Relaxed structures from a DFT study of the aqueous equilibrium [Fe(H2O)6]³⁺ + C2H2N3⁻ ⇌ [Fe(C2H3N3)(OH)(H2O)4]²⁺ + H2O; ligand, in any protonation state: 1,2,3-triazole

They can include metastable forms and fragments. Learned potentials proposed many of the starting structures.

A dissolved species (2 C, 1 Fe, 12 H, 3 N and 5 O atoms, charge +2, sextet), relaxed in B3LYP-D4 in a continuum of water:
23
pbc="F F F"
Fe 0.694 0.188 -0.642
C -1.272 -1.79 2.609
C -0.185 -1.635 1.773
N -0.485 -0.613 0.928
N -1.676 -0.134 1.189
N -2.145 -0.842 2.196
H -1.486 -2.471 3.429
H 0.758 -2.171 1.727
O 2.176 -0.817 -0.28
O 1.516 1.227 -2.3
O 1.278 1.83 0.532
O -1.073 1.356 -1.078
O -0.16 -1.147 -2.012
H 0.566 2.387 0.892
H 0.944 1.303 -3.083
H 0.449 -1.73 -2.497
H -0.941 2.309 -1.209
H 2.941 -0.843 -0.877
H -3.075 -0.637 2.57
H 1.874 1.63 1.275
H -1.742 1.261 -0.371
H -0.785 -0.789 -2.665
H 1.828 2.128 -2.108

A dissolved species (2 C, 1 Fe, 12 H, 3 N and 5 O atoms, charge +2, sextet), relaxed in B3LYP-D4 in a continuum of water:
23
pbc="F F F"
Fe -0.237 -0.298 -0.789
C 0.985 -0.282 3.321
C 0.613 -0.961 2.178
N 0.379 -0.02 1.224
N 0.583 1.182 1.704
N 0.946 1.021 2.96
H 1.263 -0.608 4.32
H 0.501 -2.024 1.987
O -0.405 -2.111 -0.644
O 0.014 1.843 -0.925
O 1.746 -0.309 -1.463
O -0.824 -0.106 -2.823
O -2.227 0.144 -0.297
H 1.16 1.84 3.534
H -0.642 -2.668 -1.404
H -0.719 2.34 -1.325
H 0.168 2.235 -0.042
H 2.04 0.439 -2.01
H 2.063 -1.118 -1.9
H -0.213 -0.504 -3.467
H -1.705 -0.458 -3.037
H -2.603 0.975 -0.636
H -2.886 -0.55 -0.466

A dissolved species (2 C, 1 Fe, 12 H, 3 N and 5 O atoms, charge +2, sextet), relaxed in B3LYP-D4 in a continuum of water:
23
pbc="F F F"
Fe 0.4 0.749 0.429
C -2.57 -1.772 -1.384
C -2.211 -0.612 -0.727
N -0.868 -0.676 -0.525
N -0.384 -1.791 -1.011
N -1.406 -2.446 -1.525
H -3.52 -2.156 -1.746
H -2.808 0.234 -0.399
O -0.911 1.91 0.941
O 2.03 1.82 1.251
O 0.718 1.677 -1.426
O 0.28 -0.374 2.216
O 1.947 -0.61 -0.15
H 1.576 -1.432 -0.532
H -1.254 -3.357 -1.965
H -1.543 1.724 1.654
H 1.846 2.752 1.459
H 2.863 1.815 0.749
H 0.491 2.622 -1.476
H 1.606 1.588 -1.813
H 1.056 -0.918 2.435
H 0.071 0.134 3.019
H 2.592 -0.881 0.524

A dissolved species (2 C, 1 Fe, 12 H, 3 N and 5 O atoms, charge +2, sextet), relaxed in B3LYP-D4 in a continuum of water:
23
pbc="F F F"
Fe 0.02 0.723 0.502
C 1.137 -2.16 -2.471
C 1.363 -0.978 -1.795
N 0.354 -0.845 -0.893
N -0.47 -1.86 -0.971
N 0.002 -2.646 -1.918
H 1.669 -2.672 -3.268
H 2.155 -0.242 -1.895
O -1.818 -0.341 0.902
O -0.715 2.043 1.996
O 0.825 -0.422 2.065
O -1.185 1.757 -0.864
O 1.57 1.606 0.114
H -0.492 -3.511 -2.15
H -2.025 -0.524 1.833
H -1.827 -1.203 0.441
H -1.009 2.91 1.665
H -0.097 2.231 2.724
H 1.587 -0.044 2.536
H 0.215 -0.757 2.744
H -2.136 1.813 -0.668
H -0.898 2.649 -1.123
H 1.776 2.475 0.495

A dissolved species (2 C, 1 Fe, 12 H, 3 N and 5 O atoms, charge +2, sextet), relaxed in B3LYP-D4 in a continuum of water:
23
pbc="F F F"
Fe 0.579 -0.142 0.688
C -2.612 1.766 -1.445
C -1.781 1.678 -0.347
N -0.954 0.621 -0.567
N -1.222 0.059 -1.719
N -2.216 0.747 -2.242
H -3.419 2.443 -1.712
H -1.726 2.283 0.553
O -0.778 -1.46 1.593
O 0.702 -1.706 -0.802
O 2.115 -1.236 1.659
O 2.055 0.823 -0.452
O 0.445 1.184 1.937
H -2.591 0.479 -3.156
H -0.873 -1.395 2.558
H -0.688 -2.405 1.383
H 0.136 -1.493 -1.57
H 1.587 -1.893 -1.158
H 2.039 -2.205 1.618
H 3.021 -1.026 1.374
H 2.645 0.273 -0.996
H 2.621 1.459 0.018
H 0.914 1.145 2.786

A dissolved species (2 C, 1 Fe, 12 H, 3 N and 5 O atoms, charge +2, sextet), relaxed in B3LYP-D4 in a continuum of water:
23
pbc="F F F"
Fe 0.337 0.724 0.429
C -2.66 -1.752 -1.375
C -2.291 -0.614 -0.686
N -0.943 -0.678 -0.518
N -0.465 -1.773 -1.055
N -1.495 -2.413 -1.568
H -3.616 -2.128 -1.728
H -2.885 0.216 -0.314
O -1.01 1.829 0.973
O 1.929 1.887 1.217
O 0.697 1.681 -1.401
O 0.361 -0.408 2.196
O 1.909 -0.598 -0.245
H 1.53 -1.404 -0.649
H -1.35 -3.308 -2.043
H -0.841 2.707 1.351
H 2.742 1.924 0.684
H 2.21 1.651 2.118
H 0.5 2.632 -1.443
H 1.571 1.558 -1.809
H 1.181 -0.871 2.438
H 0.045 0.04 2.999
H 2.543 -0.9 0.427

A dissolved species with 12 outer waters (2 C, 1 Fe, 36 H, 3 N and 17 O atoms, charge +2, sextet), relaxed in B3LYP-D4 in a continuum of water:
59
pbc="F F F"
Fe 0.212 -0.932 -0.08
C -1.743 -3.429 2.843
C -0.92 -3.267 1.744
N -0.928 -1.944 1.437
N -1.699 -1.296 2.274
N -2.19 -2.185 3.116
H -2.03 -4.299 3.427
H -0.343 -3.991 1.176
O 1.78 -1.852 0.275
O 0.892 0.204 -1.7
O 0.637 0.558 1.225
O -1.704 0.114 -0.442
O -0.449 -2.379 -1.434
H 0.097 1.39 1.345
H 0.431 0.059 -2.575
H 0.242 -2.572 -2.131
H -1.631 1.078 -0.701
H 2.444 -1.94 -0.428
H -2.819 -1.832 3.878
H 1.595 0.776 1.397
H -2.315 0.093 0.312
H -1.263 -2.13 -1.932
H 1.005 1.189 -1.583
O 3.171 1.256 1.633
H 3.792 0.786 1.013
H 3.507 1.091 2.527
O 3.352 -0.916 -2.267
H 2.532 -0.39 -2.116
H 3.774 -0.523 -3.046
O -3.622 -0.701 4.946
H -4.589 -0.775 4.958
H -3.436 0.129 4.457
O 1.165 2.845 -1.478
H 1.657 3.3 -2.178
H 1.507 3.196 -0.609
O -1.495 2.697 -1.044
H -2.105 3.139 -1.653
H -0.577 2.878 -1.366
O -0.279 -0.382 -4.033
H -0.364 0.289 -4.728
H -1.196 -0.624 -3.768
O 1.333 -2.639 -3.42
H 2.139 -2.214 -3.06
H 0.876 -1.91 -3.888
O -0.781 2.784 1.634
H -1.483 2.403 2.209
H -1.2 2.906 0.754
O 4.802 -0.074 -0.051
H 4.329 -0.376 -0.864
H 5.55 0.453 -0.371
O 1.901 3.656 0.983
H 1.032 3.499 1.4
H 2.445 2.886 1.263
O -2.541 -1.198 -2.722
H -3.453 -1.48 -2.889
H -2.556 -0.625 -1.925
O -2.685 1.297 3.048
H -3.498 1.449 2.542
H -2.304 0.474 2.664
